Relaxed structures from a DFT study of atomic F adsorbed on Si-terminated TaSi2(10-12)

They can include metastable forms and reference structures, such as a clean host or a free molecule. Learned potentials proposed many of the starting structures, and made any amorphous part.

A slab (FSi60Ta27), relaxed in rev-vdW-DF2 with the first 45 atoms held:
88
Lattice="14.3049 0 0 -4.6427 10.6756 0 0 0 22.5" pbc="T T F"
Si 10.787 1.638 6
Si 6.519 2.264 6.038
Si -0.298 5.197 6
Si 9.74 5.822 6.038
Si 2.923 8.755 6
Si -1.344 9.381 6.038
Si 13.721 0.529 6.488
Si 2.636 4.087 6.488
Si 5.857 7.646 6.488
Ta 8.317 0.564 6.88
Si 4.068 1.101 6.86
Ta 11.538 4.123 6.88
Si 7.289 4.66 6.86
Ta 0.454 7.681 6.88
Si 10.509 8.218 6.86
Ta 0.257 3.004 7.31
Ta 3.478 6.563 7.31
Ta 6.698 10.121 7.31
Ta 1.67 0.107 7.74
Ta 4.891 3.665 7.74
Ta 8.112 7.224 7.74
Si 9.069 3.049 7.759
Si -2.015 6.607 7.759
Si 1.205 10.166 7.759
Si 12.182 1.921 8.132
Si 1.098 5.48 8.132
Si 4.319 9.038 8.132
Si 6.761 2.045 8.581
Si 2.493 2.671 8.62
Si 9.981 5.604 8.581
Si 5.714 6.229 8.62
Si -1.103 9.162 8.581
Si 8.935 9.788 8.62
Si 9.695 0.936 9.069
Si -1.389 4.494 9.069
Si 1.831 8.053 9.069
Si 0.042 1.508 9.442
Si 3.263 5.067 9.442
Si 6.483 8.625 9.442
Ta 4.291 0.971 9.461
Ta 7.512 4.53 9.461
Ta 10.733 8.088 9.461
Ta 10.536 3.411 9.891
Ta -0.548 6.97 9.891
Ta 2.672 10.528 9.891
Ta 11.948 0.514 10.297
Si 5.041 3.438 10.301
Ta 0.863 4.073 10.3
Si 8.283 7.018 10.316
Ta 4.089 7.634 10.298
Si -2.814 10.563 10.311
Si 8.189 2.319 10.688
Si 11.401 5.879 10.694
Si 0.315 9.441 10.694
Si 12.772 3.086 11.176
Si 1.695 6.641 11.172
Si 4.904 10.204 11.163
Si 2.699 2.461 11.272
Si 5.891 6.029 11.325
Si 9.154 9.586 11.254
Si 5.647 1.349 11.707
Si 8.868 4.911 11.742
Si -2.205 8.486 11.711
Ta 0.287 1.414 12.021
Ta 3.511 4.967 12.027
Ta 6.733 8.564 11.999
Si 10.398 1.938 12.206
Si -0.681 5.487 12.205
Si 2.532 9.047 12.209
Ta 6.546 3.758 12.334
Ta 3.325 0.23 12.387
Ta 9.788 7.355 12.375
Ta 7.912 0.915 12.832
Ta 11.13 4.48 12.847
Ta 0.055 8.033 12.839
Si 12.202 0.284 12.941
Si 1.11 3.829 12.942
Si 4.327 7.41 12.94
Si 4.184 2.675 13.238
Si -3.71 9.79 13.241
Si 7.431 6.346 13.25
Si 12.761 2.646 13.579
Si 8.857 3.296 13.62
Si 1.684 6.201 13.578
Si -2.208 6.878 13.614
Si 4.943 9.803 13.57
Si 1.005 10.433 13.624
F 7.088 6.097 14.829

A slab (FSi60Ta27), relaxed in rev-vdW-DF2 with the first 45 atoms held:
88
Lattice="14.3049 0 0 -4.6427 10.6756 0 0 0 22.5" pbc="T T F"
Si 10.787 1.638 6
Si 6.519 2.264 6.038
Si -0.298 5.197 6
Si 9.74 5.822 6.038
Si 2.923 8.755 6
Si -1.344 9.381 6.038
Si 13.721 0.529 6.488
Si 2.636 4.087 6.488
Si 5.857 7.646 6.488
Ta 8.317 0.564 6.88
Si 4.068 1.101 6.86
Ta 11.538 4.123 6.88
Si 7.289 4.66 6.86
Ta 0.454 7.681 6.88
Si 10.509 8.218 6.86
Ta 0.257 3.004 7.31
Ta 3.478 6.563 7.31
Ta 6.698 10.121 7.31
Ta 1.67 0.107 7.74
Ta 4.891 3.665 7.74
Ta 8.112 7.224 7.74
Si 9.069 3.049 7.759
Si -2.015 6.607 7.759
Si 1.205 10.166 7.759
Si 12.182 1.921 8.132
Si 1.098 5.48 8.132
Si 4.319 9.038 8.132
Si 6.761 2.045 8.581
Si 2.493 2.671 8.62
Si 9.981 5.604 8.581
Si 5.714 6.229 8.62
Si -1.103 9.162 8.581
Si 8.935 9.788 8.62
Si 9.695 0.936 9.069
Si -1.389 4.494 9.069
Si 1.831 8.053 9.069
Si 0.042 1.508 9.442
Si 3.263 5.067 9.442
Si 6.483 8.625 9.442
Ta 4.291 0.971 9.461
Ta 7.512 4.53 9.461
Ta 10.733 8.088 9.461
Ta 10.536 3.411 9.891
Ta -0.548 6.97 9.891
Ta 2.672 10.528 9.891
Ta 11.951 0.522 10.298
Si 5.05 3.443 10.315
Ta 0.867 4.071 10.297
Si 8.267 7 10.315
Ta 4.086 7.634 10.302
Si -2.817 10.559 10.315
Si 8.184 2.323 10.697
Si 11.393 5.888 10.697
Si 0.316 9.441 10.698
Si 12.78 3.078 11.169
Si 1.694 6.643 11.172
Si 4.914 10.207 11.17
Si 2.695 2.46 11.267
Si 5.917 6.018 11.264
Si 9.132 9.579 11.276
Si 5.648 1.359 11.711
Si 8.879 4.917 11.72
Si -2.216 8.47 11.719
Ta 0.282 1.411 12.019
Ta 3.503 4.968 12.028
Ta 6.725 8.531 12.022
Si 10.397 1.912 12.217
Si -0.687 5.487 12.2
Si 2.542 9.043 12.216
Ta 3.324 0.228 12.389
Ta 6.551 3.787 12.39
Ta 9.767 7.345 12.39
Ta 7.911 0.92 12.84
Ta 11.167 4.459 12.813
Ta 0.048 8.033 12.838
Si 12.22 0.336 12.924
Si 1.083 3.845 12.934
Si 4.345 7.401 12.941
Si 4.16 2.67 13.235
Si 7.382 6.232 13.232
Si -3.694 9.78 13.239
Si 8.888 3.312 13.625
Si 1.693 6.223 13.577
Si -2.211 6.849 13.626
Si 4.951 9.81 13.576
Si 1.002 10.434 13.623
Si 12.917 2.76 13.763
F -1.028 2.411 15.316

A slab (FSi60Ta27), relaxed in rev-vdW-DF2 with the first 45 atoms held:
88
Lattice="14.3049 0 0 -4.6427 10.6756 0 0 0 22.5" pbc="T T F"
Si 10.787 1.638 6
Si 6.519 2.264 6.038
Si -0.298 5.197 6
Si 9.74 5.822 6.038
Si 2.923 8.755 6
Si -1.344 9.381 6.038
Si 13.721 0.529 6.488
Si 2.636 4.087 6.488
Si 5.857 7.646 6.488
Ta 8.317 0.564 6.88
Si 4.068 1.101 6.86
Ta 11.538 4.123 6.88
Si 7.289 4.66 6.86
Ta 0.454 7.681 6.88
Si 10.509 8.218 6.86
Ta 0.257 3.004 7.31
Ta 3.478 6.563 7.31
Ta 6.698 10.121 7.31
Ta 1.67 0.107 7.74
Ta 4.891 3.665 7.74
Ta 8.112 7.224 7.74
Si 9.069 3.049 7.759
Si -2.015 6.607 7.759
Si 1.205 10.166 7.759
Si 12.182 1.921 8.132
Si 1.098 5.48 8.132
Si 4.319 9.038 8.132
Si 6.761 2.045 8.581
Si 2.493 2.671 8.62
Si 9.981 5.604 8.581
Si 5.714 6.229 8.62
Si -1.103 9.162 8.581
Si 8.935 9.788 8.62
Si 9.695 0.936 9.069
Si -1.389 4.494 9.069
Si 1.831 8.053 9.069
Si 0.042 1.508 9.442
Si 3.263 5.067 9.442
Si 6.483 8.625 9.442
Ta 4.291 0.971 9.461
Ta 7.512 4.53 9.461
Ta 10.733 8.088 9.461
Ta 10.536 3.411 9.891
Ta -0.548 6.97 9.891
Ta 2.672 10.528 9.891
Ta 11.946 0.511 10.302
Si 5.047 3.442 10.308
Ta 0.864 4.075 10.307
Si 8.26 6.996 10.308
Ta 4.083 7.629 10.3
Si -2.82 10.565 10.306
Si 8.174 2.327 10.699
Si 11.401 5.877 10.704
Si 0.31 9.447 10.701
Si 12.779 3.072 11.182
Si 1.693 6.638 11.161
Si 9.153 9.585 11.235
Si 4.913 10.19 11.169
Si 2.702 2.465 11.257
Si 5.922 6.017 11.257
Si 5.645 1.361 11.707
Si 8.859 4.92 11.722
Si -2.206 8.486 11.711
Ta 0.292 1.406 12.021
Ta 3.509 4.966 12.02
Ta 6.733 8.522 12.021
Si 10.394 1.905 12.206
Si -0.677 5.482 12.202
Si 2.513 9.035 12.183
Ta 3.313 0.239 12.378
Ta 6.535 3.788 12.387
Ta 9.734 7.368 12.391
Ta 7.9 0.894 12.831
Ta 11.121 4.418 12.829
Si 12.226 0.233 12.949
Si 4.342 7.383 12.938
Ta 0.064 8.026 12.853
Si 1.132 3.808 12.955
Si 4.153 2.664 13.236
Si 7.362 6.223 13.244
Si -3.756 9.804 13.247
Si -2.341 6.756 13.521
Si 12.723 2.579 13.582
Si 8.852 3.295 13.616
Si 1.726 6.205 13.556
Si 4.898 9.753 13.574
Si 0.985 10.455 13.626
F -1.34 7.557 14.673

A slab (FSi60Ta27), relaxed in rev-vdW-DF2 with the first 45 atoms held:
88
Lattice="14.3049 0 0 -4.6427 10.6756 0 0 0 22.5" pbc="T T F"
Si 10.787 1.638 6
Si 6.519 2.264 6.038
Si -0.298 5.197 6
Si 9.74 5.822 6.038
Si 2.923 8.755 6
Si -1.344 9.381 6.038
Si 13.721 0.529 6.488
Si 2.636 4.087 6.488
Si 5.857 7.646 6.488
Ta 8.317 0.564 6.88
Si 4.068 1.101 6.86
Ta 11.538 4.123 6.88
Si 7.289 4.66 6.86
Ta 0.454 7.681 6.88
Si 10.509 8.218 6.86
Ta 0.257 3.004 7.31
Ta 3.478 6.563 7.31
Ta 6.698 10.121 7.31
Ta 1.67 0.107 7.74
Ta 4.891 3.665 7.74
Ta 8.112 7.224 7.74
Si 9.069 3.049 7.759
Si -2.015 6.607 7.759
Si 1.205 10.166 7.759
Si 12.182 1.921 8.132
Si 1.098 5.48 8.132
Si 4.319 9.038 8.132
Si 6.761 2.045 8.581
Si 2.493 2.671 8.62
Si 9.981 5.604 8.581
Si 5.714 6.229 8.62
Si -1.103 9.162 8.581
Si 8.935 9.788 8.62
Si 9.695 0.936 9.069
Si -1.389 4.494 9.069
Si 1.831 8.053 9.069
Si 0.042 1.508 9.442
Si 3.263 5.067 9.442
Si 6.483 8.625 9.442
Ta 4.291 0.971 9.461
Ta 7.512 4.53 9.461
Ta 10.733 8.088 9.461
Ta 10.536 3.411 9.891
Ta -0.548 6.97 9.891
Ta 2.672 10.528 9.891
Ta 11.947 0.514 10.299
Si 5.062 3.459 10.316
Ta 0.868 4.076 10.298
Si 8.271 7.005 10.311
Ta 4.085 7.632 10.297
Si -2.821 10.556 10.301
Si 8.18 2.321 10.694
Si 11.4 5.883 10.694
Si 0.326 9.436 10.688
Si 12.78 3.082 11.172
Si 1.685 6.646 11.164
Si 4.91 10.204 11.176
Si 2.671 2.47 11.325
Si 5.934 6.029 11.254
Si 9.14 9.579 11.272
Si 5.647 1.352 11.743
Si 8.878 4.928 11.711
Si -2.217 8.466 11.708
Ta 0.291 1.41 12.028
Ta 3.513 5.005 11.999
Ta 6.729 8.531 12.021
Si 10.403 1.929 12.204
Si -0.687 5.488 12.208
Si 2.535 9.054 12.206
Ta 3.326 0.2 12.334
Ta 6.567 3.797 12.375
Ta 9.766 7.348 12.386
Ta 7.91 0.922 12.846
Ta 11.139 4.475 12.838
Ta 0.049 8.031 12.832
Si 12.196 0.272 12.94
Si 1.11 3.851 12.94
Si 4.342 7.397 12.941
Si 7.375 6.231 13.242
Si -3.679 9.791 13.237
Si 4.208 2.787 13.251
Si 12.769 2.644 13.578
Si 8.875 3.319 13.613
Si 1.723 6.243 13.571
Si -2.217 6.873 13.623
Si 4.895 9.76 13.578
Si 0.995 10.41 13.62
F 3.858 2.54 14.828

A slab (FSi60Ta27), relaxed in rev-vdW-DF2 with the first 45 atoms held:
88
Lattice="14.3049 0 0 -4.6427 10.6756 0 0 0 22.5" pbc="T T F"
Si 10.787 1.638 6
Si 6.519 2.264 6.038
Si -0.298 5.197 6
Si 9.74 5.822 6.038
Si 2.923 8.755 6
Si -1.344 9.381 6.038
Si 13.721 0.529 6.488
Si 2.636 4.087 6.488
Si 5.857 7.646 6.488
Ta 8.317 0.564 6.88
Si 4.068 1.101 6.86
Ta 11.538 4.123 6.88
Si 7.289 4.66 6.86
Ta 0.454 7.681 6.88
Si 10.509 8.218 6.86
Ta 0.257 3.004 7.31
Ta 3.478 6.563 7.31
Ta 6.698 10.121 7.31
Ta 1.67 0.107 7.74
Ta 4.891 3.665 7.74
Ta 8.112 7.224 7.74
Si 9.069 3.049 7.759
Si -2.015 6.607 7.759
Si 1.205 10.166 7.759
Si 12.182 1.921 8.132
Si 1.098 5.48 8.132
Si 4.319 9.038 8.132
Si 6.761 2.045 8.581
Si 2.493 2.671 8.62
Si 9.981 5.604 8.581
Si 5.714 6.229 8.62
Si -1.103 9.162 8.581
Si 8.935 9.788 8.62
Si 9.695 0.936 9.069
Si -1.389 4.494 9.069
Si 1.831 8.053 9.069
Si 0.042 1.508 9.442
Si 3.263 5.067 9.442
Si 6.483 8.625 9.442
Ta 4.291 0.971 9.461
Ta 7.512 4.53 9.461
Ta 10.733 8.088 9.461
Ta 10.536 3.411 9.891
Ta -0.548 6.97 9.891
Ta 2.672 10.528 9.891
Ta 11.949 0.516 10.302
Si 5.046 3.442 10.315
Ta 0.867 4.08 10.299
Si 8.27 7.002 10.315
Ta 4.088 7.629 10.296
Si -2.817 10.559 10.315
Si 8.18 2.324 10.698
Si 11.404 5.881 10.697
Si 0.309 9.446 10.697
Si 12.777 3.089 11.171
Si 1.695 6.636 11.169
Si 4.914 10.201 11.172
Si 2.692 2.462 11.277
Si 5.916 6.019 11.267
Si 9.139 9.577 11.264
Si 5.648 1.353 11.719
Si 8.869 4.918 11.711
Si -2.205 8.476 11.719
Ta 0.285 1.414 12.022
Ta 3.504 4.97 12.019
Ta 6.725 8.527 12.028
Si 10.405 1.927 12.215
Si -0.69 5.471 12.215
Si 2.534 9.043 12.201
Ta 3.325 0.228 12.39
Ta 6.545 3.787 12.389
Ta 9.772 7.346 12.39
Ta 7.911 0.915 12.838
Ta 11.131 4.478 12.84
Ta 0.082 8.016 12.813
Si 12.208 0.282 12.941
Si 1.133 3.897 12.926
Si 4.304 7.401 12.935
Si 4.171 2.662 13.239
Si 7.38 6.228 13.236
Si -3.702 9.791 13.232
Si 12.811 2.69 13.577
Si 8.866 3.316 13.623
Si -2.197 6.871 13.624
Si 4.911 9.778 13.578
Si 1.01 10.407 13.626
Si 1.83 6.315 13.767
F 2.208 5.98 15.318
